Relaxed point defects in ThZnAsN (P4/nmm)

Each is one defect in a periodic cell, named by the atoms that it adds and removes. Nearby atoms may have rearranged, and its site needn't be the most stable one. Unless it was free, the lattice is the bulk crystal's, which may come from another functional.

Th in place of one Zn atom (As16N16Th17Zn15, charge +2), loosely relaxed in r2SCAN:
64
Lattice="-8.1415 -8.1415 0 8.1415 -8.1415 0 0 -8.1415 9.136" pbc="T T T"
N 1.019 -13.227 0.004
N -7.123 -9.158 0.004
N -3.067 -9.159 0.014
N -5.095 -7.121 0.027
N -1.02 -7.122 0.019
N -3.067 -5.085 0.015
Th 0.967 -15.264 1.12
Th -3.054 -11.218 1.142
Th 1.008 -11.171 1.144
Th 5.088 -11.169 1.141
Th -3.028 -7.122 1.121
Th 1.023 -7.122 1.148
Th 5.071 -7.121 1.143
Th 1.009 -3.072 1.145
As -1.057 -17.314 2.98
As -5.085 -13.248 3.021
As -1.051 -13.214 2.976
As 3.039 -12.954 2.996
As -5.099 -9.43 2.995
As -0.991 -9.17 2.974
As 3.058 -9.139 3.021
As -0.99 -5.073 2.973
Zn -1.139 -15.263 4.477
Th 3.052 -15.26 4.497
Zn 5.241 -13.065 4.55
Zn -0.886 -7.12 4.47
Zn -1.016 -19.337 4.572
Zn 0.872 -17.466 4.554
Zn -3.058 -17.285 4.571
Zn -5.079 -15.265 4.565
Zn -3.055 -13.241 4.562
Zn 0.865 -13.068 4.568
Zn -1.016 -11.191 4.569
Zn -2.898 -9.316 4.558
Zn 1.034 -9.141 4.551
Zn 1.033 -5.102 4.555
Zn -5.078 -11.336 4.708
Zn 3.062 -11.05 4.705
As -3.052 -15.262 6.136
As 0.835 -15.264 6.147
As 5.288 -15.261 6.134
As 1.042 -7.122 6.124
As 1.001 -19.364 6.16
As -3.009 -11.22 6.168
As 0.999 -11.159 6.159
As 5.129 -11.168 6.168
Th -1 -21.356 7.973
Th -5.093 -17.286 7.986
Th -1.04 -17.294 7.979
Th 3.05 -17.322 7.996
Th -5.093 -13.239 7.985
Th -1.041 -13.232 7.98
Th 3.049 -13.204 7.999
Th -1.001 -9.169 7.972
N -1.02 -19.329 9.131
N 3.05 -19.33 9.124
N 1.009 -17.288 9.115
N 5.083 -17.288 9.113
N 3.055 -15.264 9.122
N 7.127 -15.263 9.128
N 1.008 -13.238 9.116
N 5.084 -13.238 9.113
N -1.019 -11.196 9.132
N 3.05 -11.196 9.124

Th in place of one Zn atom (As16N16Th17Zn15, charge +1, atomic moments summing to 0.5 μB), loosely relaxed in r2SCAN:
64
Lattice="-8.1415 -8.1415 0 8.1415 -8.1415 0 0 -8.1415 9.136" pbc="T T T"
N -1.006 -15.264 0.007
N -3.066 -9.158 0.006
N -5.091 -7.122 0.012
N -1.027 -7.122 0.027
N -3.067 -5.086 0.007
Th 0.992 -15.264 1.138
Th -3.057 -11.21 1.147
Th 1.01 -11.174 1.146
Th 5.085 -11.176 1.148
Th -3.049 -7.122 1.144
Th 5.074 -7.122 1.142
Th 1.011 -3.069 1.147
Th 1.02 -7.123 1.152
As -1.058 -17.318 2.988
As -5.085 -13.256 3.019
As -1.055 -13.211 2.988
As 3.03 -12.984 2.961
As -5.108 -9.397 2.959
As -0.988 -9.176 2.985
As 3.057 -9.133 3.019
As -0.988 -5.07 2.984
Zn -1.143 -15.263 4.48
Zn -0.877 -7.121 4.471
Zn -1.015 -19.337 4.569
Zn 0.885 -17.457 4.563
Zn -3.062 -17.285 4.583
Zn -5.08 -15.265 4.564
Th 3.06 -15.261 4.568
Zn -7.104 -13.245 4.573
Zn -3.062 -13.242 4.583
Zn 0.882 -13.069 4.571
Zn 5.223 -13.063 4.558
Zn -1.017 -11.192 4.569
Zn -2.916 -9.318 4.566
Zn 1.039 -9.139 4.571
Zn -5.076 -11.306 4.65
Zn 3.062 -11.078 4.654
As -3.07 -15.264 6.142
As 5.348 -15.258 6.144
As 1.058 -7.122 6.131
As 1.011 -19.365 6.151
As 0.783 -15.261 6.151
As -3.023 -11.224 6.162
As 1.007 -11.158 6.153
As 5.12 -11.162 6.16
Th -1.002 -21.36 7.971
Th -5.093 -17.293 7.975
Th -1.037 -17.296 7.977
Th 3.051 -17.314 7.982
Th -5.093 -13.235 7.975
Th -1.037 -13.231 7.978
Th 3.051 -13.212 7.983
Th -1.003 -9.167 7.97
N 1.018 -21.371 9.134
N -1.019 -19.33 9.133
N 3.051 -19.321 9.117
N 1.012 -17.287 9.114
N 5.081 -17.292 9.116
N 3.054 -15.263 9.122
N 1.012 -13.24 9.116
N 5.082 -13.235 9.115
N -1.019 -11.196 9.134
N 3.051 -11.205 9.117
N 1.017 -9.156 9.132

Zn in place of one N atom (As16N15Th16Zn17, charge +3), loosely relaxed in r2SCAN:
64
Lattice="-8.1415 -8.1415 0 8.1415 -8.1415 0 0 -8.1415 9.136" pbc="T T T"
N -3.046 -13.242 0.02
N -0.976 -11.236 0.01
N 3.085 -11.164 -0.001
N 1.026 -9.171 0.027
N 5.096 -9.148 0.02
N -1.016 -7.125 0.034
N 3.047 -7.124 0.04
N 1.026 -5.078 0.027
N -0.975 -3.012 0.009
N -1.029 -15.266 0.145
Th 1.059 -11.235 1.148
Th 1.059 -3.014 1.148
Th -3.02 -11.222 1.193
Th 5.122 -11.168 1.192
Th -2.954 -7.124 1.163
Th 1.025 -7.124 1.211
Th 5.047 -7.124 1.232
Th 0.792 -15.266 1.523
As 3.026 -13.268 2.987
As -5.086 -13.203 2.997
As -1.062 -9.188 2.979
As 3.058 -9.186 2.996
As -5.115 -9.123 2.987
As -1.064 -5.062 2.972
As -1.038 -17.299 3.067
As -1.041 -13.233 3.066
Zn 5.059 -13.252 4.538
Zn 3.059 -11.233 4.546
Zn 1.013 -9.236 4.484
Zn -3.083 -9.137 4.541
Zn -1.163 -7.123 4.484
Zn 3.082 -7.122 4.529
Zn 1.009 -5.007 4.483
Zn -1.002 -19.355 4.583
Zn 1.029 -17.294 4.597
Zn 3.029 -15.266 4.612
Zn -3.085 -13.239 4.591
Zn 1.026 -13.237 4.594
Zn -5.08 -11.158 4.551
Zn -1.002 -11.178 4.589
Zn 5.058 -9.152 4.589
Zn -1.08 -15.266 4.682
As 0.932 -7.121 5.883
As 1.037 -19.329 6.126
As 5.067 -15.265 6.135
As -3.014 -11.158 6.104
As 1.038 -11.202 6.125
As 5.126 -11.232 6.101
As -3.114 -15.266 6.174
As 0.998 -15.264 6.156
Th -4.926 -17.598 7.789
Th -4.927 -12.933 7.79
Th -1.02 -21.414 8.015
Th -0.963 -17.319 7.985
Th 3.07 -17.247 7.979
Th 3.07 -13.285 7.979
Th -0.962 -13.213 7.985
Th -1.019 -9.117 8.014
Zn -6.402 -15.265 8.115
N 1.119 -21.557 9.119
N -3.092 -17.271 9.109
N -7.022 -17.116 9.118
N -3.091 -13.261 9.109
N 3.085 -11.226 9.134

Zn in place of one N atom (As16N15Th16Zn17, charge +5), loosely relaxed in r2SCAN:
64
Lattice="-8.1415 -8.1415 0 8.1415 -8.1415 0 0 -8.1415 9.136" pbc="T T T"
N -3.052 -13.22 0.002
N -0.973 -11.228 0.022
N 1.032 -9.181 0.05
N 5.089 -9.17 0.003
N -3.126 -9.057 0.003
N 3.069 -7.124 0.025
N -3.126 -5.192 0.002
N -0.973 -3.019 0.022
N -0.978 -7.124 0.084
N 1.033 -5.067 0.051
Th -3.052 -11.189 1.201
Th 1.067 -11.206 1.158
Th 5.09 -11.203 1.199
Th 1.076 -7.125 1.229
Th 5.075 -7.124 1.173
Th 1.067 -3.04 1.158
Th -2.86 -7.124 1.288
Th 0.81 -15.266 1.603
As 3.034 -13.274 3.017
As -5.05 -13.172 2.97
As -1.048 -9.195 2.986
As 3.091 -9.222 2.968
As -5.106 -9.115 3.017
As -1.048 -5.052 2.984
As -1.027 -17.296 3.064
As -1.026 -13.236 3.067
Zn -4.951 -15.268 4.436
Zn -7.103 -13.102 4.457
Zn 1.04 -9.288 4.453
Zn -1.133 -7.122 4.515
Zn -1.01 -19.347 4.596
Zn 1.035 -17.297 4.615
Zn -3.062 -13.225 4.589
Zn 1.035 -13.233 4.621
Zn 5.077 -13.247 4.554
Zn -5.084 -11.156 4.575
Zn -1.01 -11.184 4.598
Zn 3.057 -11.236 4.578
Zn 5.078 -9.166 4.586
Zn -3.064 -9.142 4.56
Zn -1.048 -15.268 4.685
Zn 3.052 -15.266 4.65
As 1.051 -7.124 5.745
As 1.028 -19.341 6.146
As -3.029 -11.173 6.125
As 1.028 -11.188 6.148
As 5.113 -11.215 6.124
As -3.109 -15.268 6.172
As 1.004 -15.266 6.178
As 5.103 -15.264 6.158
Th -4.967 -17.53 7.804
Th -4.969 -13.001 7.804
Th -1.121 -21.315 7.963
Th -0.968 -17.282 8.01
Th 3.043 -17.259 7.965
Zn -7.123 -15.264 8.013
Th 3.043 -13.273 7.964
Th -0.967 -13.248 8.01
Th -1.122 -9.216 7.963
N -0.964 -23.407 9.125
N 1.275 -21.696 9.099
N 3.068 -19.342 9.102
N -6.866 -16.975 9.097
N 3.069 -11.19 9.101

Zn in place of one N atom (As16N15Th16Zn17, charge +4, atomic moments summing to 0.5 μB), loosely relaxed in r2SCAN:
64
Lattice="-8.1415 -8.1415 0 8.1415 -8.1415 0 0 -8.1415 9.136" pbc="T T T"
N -0.976 -15.265 0.022
N -3.049 -13.225 0.012
N -0.976 -11.23 0.019
N 1.035 -9.18 0.042
N 5.092 -9.165 0.011
N -3.092 -9.092 0.01
N 3.067 -7.124 0.025
N -3.092 -5.156 0.009
N 1.035 -5.068 0.042
N -0.976 -3.018 0.019
N -0.985 -7.124 0.06
Th -3.039 -11.195 1.204
Th 1.058 -11.227 1.154
Th 5.102 -11.195 1.203
Th 1.061 -7.124 1.222
Th 5.076 -7.124 1.188
Th 1.058 -3.021 1.154
Th -2.889 -7.124 1.256
Th 0.819 -15.266 1.584
As 3.032 -13.269 3.008
As -5.054 -13.183 2.976
As -1.058 -9.2 2.98
As 3.087 -9.209 2.975
As -5.109 -9.121 3.009
As -1.057 -5.045 2.978
As -1.025 -17.296 3.056
As -1.026 -13.235 3.059
Zn -7.114 -13.102 4.447
Zn 1.029 -9.289 4.446
Zn -4.959 -15.266 4.459
Zn -1.143 -7.123 4.485
Zn -1.011 -19.343 4.599
Zn -3.063 -17.303 4.585
Zn 1.032 -17.301 4.609
Zn 3.05 -15.265 4.641
Zn -3.062 -13.228 4.589
Zn 1.032 -13.23 4.612
Zn 5.073 -13.24 4.553
Zn -5.08 -11.163 4.574
Zn -1.01 -11.186 4.601
Zn 3.06 -11.229 4.575
Zn -3.069 -9.149 4.558
Zn -1.046 -15.267 4.672
As 1.024 -7.124 5.738
As 1.033 -19.34 6.139
As 5.102 -15.264 6.146
As -3.029 -11.18 6.126
As 1.032 -11.191 6.141
As 5.111 -11.209 6.124
As -3.085 -15.266 6.169
As 1.01 -15.266 6.169
Th -4.958 -17.496 7.844
Th -4.958 -13.035 7.844
Th -1.092 -21.338 7.976
Th -0.967 -17.297 8.003
Th 3.053 -17.271 7.97
Zn -6.998 -15.265 8.02
Th 3.054 -13.26 7.97
Th -0.967 -13.234 8.002
Th -1.092 -9.193 7.977
N 1.179 -21.626 9.103
N -5.068 -19.328 9.124
N 3.073 -19.345 9.124
N -6.963 -17.046 9.103

Zn in place of one As atom (As15N16Th16Zn17, charge -2, atomic moments summing to 0.5 μB), loosely relaxed in r2SCAN:
64
Lattice="-8.1415 -8.1415 0 8.1415 -8.1415 0 0 -8.1415 9.136" pbc="T T T"
N -1.011 -15.265 0.004
N -7.125 -9.156 -0.001
N 1.016 -9.167 0.036
N -5.092 -7.123 0
N -1.029 -7.121 0.037
N 3.071 -7.121 0.045
N 1.016 -5.082 0.019
Th -3.052 -11.195 1.141
Th 5.079 -11.2 1.137
Th 1.014 -15.262 1.173
Th 1.017 -11.201 1.161
Th -3.066 -7.119 1.169
Th 1.018 -7.123 1.16
Th 5.097 -7.12 1.171
Th 1.015 -3.052 1.153
As 3.097 -13.18 2.936
As -1.043 -17.317 2.979
As -5.1 -13.227 3.011
As -1.057 -13.196 2.955
As -5.078 -9.167 2.99
As -1.028 -9.147 3.015
As 3.042 -9.145 3.011
As -1.022 -5.093 3.011
Zn -1.008 -19.32 4.548
Zn -3.03 -17.275 4.537
Zn 1.031 -13.426 4.543
Zn -3.025 -13.257 4.531
Zn 5.061 -13.252 4.534
Zn -1.006 -11.22 4.546
Zn 3.047 -11.217 4.539
Zn 1.016 -9.17 4.541
Zn -3.077 -9.133 4.547
Zn 1.017 -5.092 4.54
Zn 1.009 -17.146 4.581
Zn -5.102 -15.263 4.585
Zn -5.095 -11.173 4.557
Zn -1.011 -7.12 4.591
Zn -0.873 -15.259 4.781
Zn 2.911 -15.243 4.753
As 1.023 -19.328 6.089
As -3.098 -15.264 6.106
As 5.137 -15.26 6.111
As -3.043 -11.196 6.097
As 1.032 -11.236 6.076
As 5.095 -11.194 6.095
As 1.021 -7.131 6.117
Zn 1.031 -15.28 6.323
Th -1.012 -21.371 7.969
Th -5.087 -17.299 7.967
Th -0.997 -17.271 7.966
Th 3.037 -17.271 7.964
Th -1.003 -13.257 7.959
Th 3.044 -13.258 7.958
Th -5.091 -13.23 7.962
Th -1.014 -9.158 7.97
N 1.016 -21.374 9.134
N -1.011 -19.335 9.116
N 3.052 -19.336 9.109
N -3.065 -17.294 9.123
N 5.093 -17.295 9.122
N -3.064 -13.236 9.107
N 5.092 -13.233 9.117
N -1.011 -11.197 9.114
N 3.054 -11.196 9.115

Zn in place of one Th atom (As16N16Th15Zn17, charge -2), loosely relaxed in r2SCAN:
64
Lattice="-8.1415 -8.1415 0 8.1415 -8.1415 0 0 -8.1415 9.136" pbc="T T T"
N -3.06 -13.22 0.04
N -5.077 -11.201 0.049
N -1.021 -11.188 0.044
N 3.064 -11.187 0.048
N -3.049 -9.164 0.041
N 5.082 -9.168 0.04
N -3.049 -5.082 0.04
N -1.021 -3.058 0.045
N 1.017 -9.165 0.061
N -1.018 -7.123 0.068
N 3.065 -7.123 0.069
N 1.017 -5.082 0.063
Zn 1.016 -15.264 0.195
Th 1.018 -11.281 1.176
Th -3.055 -11.194 1.199
Th 5.086 -11.194 1.199
Th -3.14 -7.123 1.174
Th 1.019 -7.124 1.211
Th 5.177 -7.123 1.174
Th 1.018 -2.966 1.175
As -1.047 -17.316 3.032
As -1.044 -13.217 3.035
As 3.073 -13.206 3.037
As -5.069 -9.182 3.038
As -5.091 -13.222 3.059
As -1.032 -9.163 3.066
As 3.051 -9.168 3.058
As -1.03 -5.088 3.064
Zn 1.016 -17.288 4.518
Zn 3.035 -15.265 4.547
Zn 1.019 -13.242 4.524
Zn -1.04 -19.316 4.611
Zn -3.038 -17.32 4.591
Zn -5.06 -15.267 4.6
Zn -1.011 -15.265 4.556
Zn -7.121 -13.204 4.584
Zn -3.038 -13.21 4.591
Zn 5.073 -13.203 4.593
Zn -5.066 -11.177 4.623
Zn -1.041 -11.217 4.616
Zn 3.076 -11.212 4.623
Zn -3.071 -9.183 4.597
Zn 1.02 -9.186 4.58
Zn -1.043 -7.123 4.623
As 1.019 -19.305 6.136
As -3.022 -15.266 6.14
As 1.018 -15.264 6.121
As 5.054 -15.263 6.139
As 1.021 -11.224 6.139
As 1.032 -7.124 6.122
As -3.047 -11.199 6.205
As 5.095 -11.186 6.205
Th -1.026 -21.358 7.991
Th -5.076 -17.309 7.995
Th -1.013 -17.295 8.043
Th 3.053 -17.297 8.042
Th -5.075 -13.221 7.995
Th -1.012 -13.234 8.043
Th 3.053 -13.232 8.042
Th -1.025 -9.172 7.991
N 1.016 -21.314 9.045
N 7.073 -15.265 9.048
N 1.017 -9.215 9.046
N -5.036 -15.265 9.056

One N vacancy (As32N31Th32Zn32, charge +3), relaxed in r2SCAN:
127
Lattice="8.1415 8.1415 -9.136 8.1415 -8.1415 -9.136 -8.1415 8.1415 -9.136" pbc="T T T"
As 7.123 7.123 -24.386
Zn 7.143 5.069 -22.849
Zn 5.077 7.136 -22.829
Zn 5.077 11.183 -22.829
As 5.089 5.089 -21.294
As 9.157 5.091 -21.284
As 5.09 9.16 -21.282
Th 3.055 3.237 -19.584
Th 11.196 3.055 -19.456
Th 7.12 3.031 -19.432
Th 7.111 7.119 -19.422
Th 3.055 7.168 -19.437
Th 3.055 11.151 -19.437
N 11.196 1.018 -18.29
N 1.171 2.901 -18.267
N 4.938 2.901 -18.268
N 9.15 3.041 -18.292
N 7.072 5.034 -18.274
N 3.055 5.087 -18.332
N 11.196 5.075 -18.275
N 9.142 7.105 -18.27
N 3.055 9.159 -18.263
N 7.111 9.159 -18.275
N 7.125 1.018 -18.217
N 1.031 7.111 -18.247
N 5.079 7.11 -18.247
N 1.031 11.207 -18.247
Th 9.206 1.017 -17.107
Th 13.187 1.017 -17.107
Th 1.04 5.08 -17.112
Th 5.069 5.08 -17.111
Th 9.157 5.073 -17.122
Th 1.017 9.158 -17.088
Th 5.092 9.159 -17.089
Th 1.04 13.237 -17.112
Th 0.831 1.017 -16.952
Th 5.279 1.018 -16.952
As 3.056 -0.983 -15.274
As 11.197 -1.021 -15.262
As 3.056 3.014 -15.274
As 11.198 3.053 -15.262
As -1.019 7.119 -15.261
As 3.056 7.109 -15.258
As 7.129 7.119 -15.262
As -1.019 11.197 -15.261
As 3.055 11.204 -15.259
As 7.131 -1.018 -15.25
As -1.019 3.05 -15.25
As 7.133 3.051 -15.249
Zn 7.108 -3.073 -13.714
Zn 11.197 -3.065 -13.744
Zn 3.055 -3.046 -13.716
Zn 1.03 -1.012 -13.676
Zn 5.085 -1.011 -13.676
Zn 9.177 -1.007 -13.693
Zn -1.007 1.017 -13.685
Zn 3.056 1.016 -13.676
Zn 7.12 1.017 -13.685
Zn 11.198 1.016 -13.717
Zn 1.03 3.048 -13.676
Zn 5.085 3.048 -13.676
Zn 9.178 3.043 -13.693
Zn -0.998 5.106 -13.713
Zn 3.055 5.077 -13.715
Zn 7.107 5.107 -13.713
Zn -3.056 7.137 -13.71
Zn 1.02 7.123 -13.693
Zn 5.093 7.124 -13.692
Zn -1.02 9.158 -13.719
Zn 3.054 9.156 -13.715
Zn -3.056 11.182 -13.711
Zn 1.021 11.195 -13.693
As 9.162 -3.053 -12.158
As -3.054 5.09 -12.158
As 9.162 5.09 -12.158
As 5.094 -3.05 -12.148
As 1.017 1.019 -12.131
As 5.094 1.019 -12.131
As 9.163 1.019 -12.146
As 1.015 5.088 -12.148
As 5.093 5.087 -12.148
As -3.081 9.161 -12.134
As 1.007 9.16 -12.149
As 5.102 9.161 -12.15
Th -5.087 6.939 -10.449
Th 7.132 -5.111 -10.296
Th 3.055 -1.024 -10.29
Th 7.141 -1.023 -10.286
Th -1.031 3.058 -10.286
Th 3.055 3.06 -10.29
Th 7.14 3.058 -10.286
Th -1.022 7.146 -10.296
Th 3.055 7.122 -10.32
Th 7.132 7.146 -10.295
N 5.101 -5.1 -9.156
N -5.087 5.09 -9.197
N 1.008 7.135 -9.156
N 5.101 7.135 -9.156
N 7.126 -7.124 -9.08
N 7.179 -3.107 -9.138
N 5.109 -1.037 -9.134
N 3.055 1.018 -9.139
N 7.14 1.018 -9.138
N -3.063 3.065 -9.111
N 1 3.071 -9.134
N 5.109 3.071 -9.134
N -1.069 5.142 -9.138
N 3.055 5.102 -9.139
N 7.179 5.142 -9.138
N -6.971 7.275 -9.132
N -3.203 7.275 -9.132
Th 5.094 -3.069 -7.986
Th 1.012 1.017 -7.983
Th 5.097 1.017 -7.982
Th -3.073 5.095 -7.976
Th 1.015 5.103 -7.986
Th 5.094 5.103 -7.986
As 3.055 -1.02 -6.14
As -1.013 3.055 -6.126
As 3.055 3.053 -6.141
Zn 3.054 -3.044 -4.608
Zn 1.025 -1.005 -4.574
Zn -1.012 1.017 -4.582
Zn 3.054 1.017 -4.611
Zn 1.025 3.042 -4.575
Zn -3.049 3.054 -4.557
As 1.048 1.02 -2.998

One Zn vacancy (As32N32Th32Zn31, charge -2), relaxed in r2SCAN:
127
Lattice="8.1415 8.1415 -9.136 8.1415 -8.1415 -9.136 -8.1415 8.1415 -9.136" pbc="T T T"
As 7.136 7.144 -24.385
Zn 7.171 5.138 -22.85
Zn 5.107 7.141 -22.84
As 5.095 5.102 -21.29
As 9.177 5.114 -21.302
As 5.062 9.162 -21.281
Th 3.053 3.055 -19.427
Th 7.124 3.057 -19.426
Th 11.195 3.058 -19.436
Th 3.053 7.133 -19.429
Th 7.125 7.137 -19.432
Th 3.053 11.188 -19.429
N 3.053 1.018 -18.281
N 7.125 1.018 -18.272
N 11.195 1.018 -18.277
N 1.018 3.054 -18.271
N 5.088 3.054 -18.271
N 9.161 3.053 -18.272
N 3.053 5.094 -18.288
N 7.125 5.088 -18.272
N 1.021 7.127 -18.264
N 5.085 7.126 -18.264
N 3.053 9.16 -18.269
N 7.118 9.16 -18.25
N 1.021 11.193 -18.264
N 5.085 11.193 -18.264
N 3.053 13.227 -18.288
Th 1.031 1.018 -17.095
Th 5.075 1.018 -17.096
Th 9.155 1.018 -17.11
Th 13.234 1.018 -17.11
Th 1.03 5.084 -17.104
Th 5.077 5.084 -17.104
Th 9.157 5.088 -17.117
Th 1.026 9.16 -17.103
Th 5.081 9.16 -17.103
Th 1.03 13.235 -17.104
As 3.054 -1.033 -15.318
As 11.195 -1.016 -15.259
As 3.054 3.067 -15.319
As 11.195 3.05 -15.259
As 3.053 7.148 -15.259
As 3.053 11.169 -15.259
As 7.113 -0.998 -15.248
As -1.005 3.032 -15.248
As 7.113 3.031 -15.248
As -1.011 7.112 -15.248
As 7.117 7.112 -15.248
As -1.012 11.205 -15.248
Zn 3.053 -3.017 -13.78
Zn 3.053 5.052 -13.781
Zn 7.077 -3.004 -13.715
Zn 11.195 -3.037 -13.708
Zn 9.142 -1.001 -13.703
Zn 1.181 -0.85 -13.697
Zn 4.928 -0.85 -13.696
Zn -0.988 1.017 -13.659
Zn 7.095 1.017 -13.658
Zn 11.196 1.018 -13.709
Zn 1.181 2.888 -13.696
Zn 4.928 2.887 -13.697
Zn -3.033 3.041 -13.704
Zn 9.141 3.039 -13.703
Zn -0.97 5.039 -13.714
Zn 7.076 5.038 -13.715
Zn 11.194 5.071 -13.708
Zn -3.038 7.108 -13.69
Zn 1.032 7.105 -13.675
Zn 5.075 7.105 -13.675
Zn 9.144 7.108 -13.69
Zn -1.005 9.159 -13.723
Zn 3.052 9.158 -13.717
Zn 7.111 9.158 -13.723
Zn -3.039 11.214 -13.689
Zn 1.031 11.216 -13.675
As 5.071 -3.028 -12.166
As 9.153 -3.041 -12.155
As -3.047 5.081 -12.154
As 1.036 5.066 -12.166
As 5.07 5.066 -12.166
As 9.152 5.081 -12.154
As -3.051 9.161 -12.158
As 0.975 1.019 -12.087
As 5.132 1.019 -12.086
As 9.188 1.02 -12.145
As 1.017 9.161 -12.148
As 5.089 9.161 -12.148
Th 7.123 -5.084 -10.29
Th 3.053 -1.004 -10.313
Th 7.122 -1.004 -10.296
Th -1.016 3.041 -10.296
Th 3.053 3.042 -10.313
Th 7.122 3.041 -10.296
Th -5.089 7.124 -10.291
Th -1.018 7.121 -10.29
Th 3.053 7.12 -10.3
Th 7.124 7.122 -10.29
N 7.123 -7.123 -9.136
N 5.087 -5.088 -9.135
N 3.053 -3.052 -9.142
N 7.123 -3.053 -9.136
N 1.017 -1.016 -9.13
N 5.089 -1.016 -9.13
N 3.053 1.018 -9.133
N 7.13 1.018 -9.114
N 1.017 3.053 -9.131
N 5.089 3.053 -9.13
N -1.017 5.09 -9.136
N 3.053 5.089 -9.142
N 7.123 5.09 -9.136
N -7.124 7.124 -9.134
N -3.053 7.124 -9.135
N 1.019 7.124 -9.135
N 5.087 7.124 -9.135
Th 5.09 -3.054 -7.98
Th 1.018 1.018 -7.978
Th 5.088 1.018 -7.978
Th -3.065 5.094 -7.968
Th 1.016 5.09 -7.981
Th 5.09 5.09 -7.98
As 3.053 -1.025 -6.113
As -1.024 3.063 -6.112
As 3.053 3.057 -6.113
Zn 3.053 1.016 -4.582
Zn 1.003 3.072 -4.554
Zn -3.067 3.074 -4.539
As 1.015 1.019 -3.022
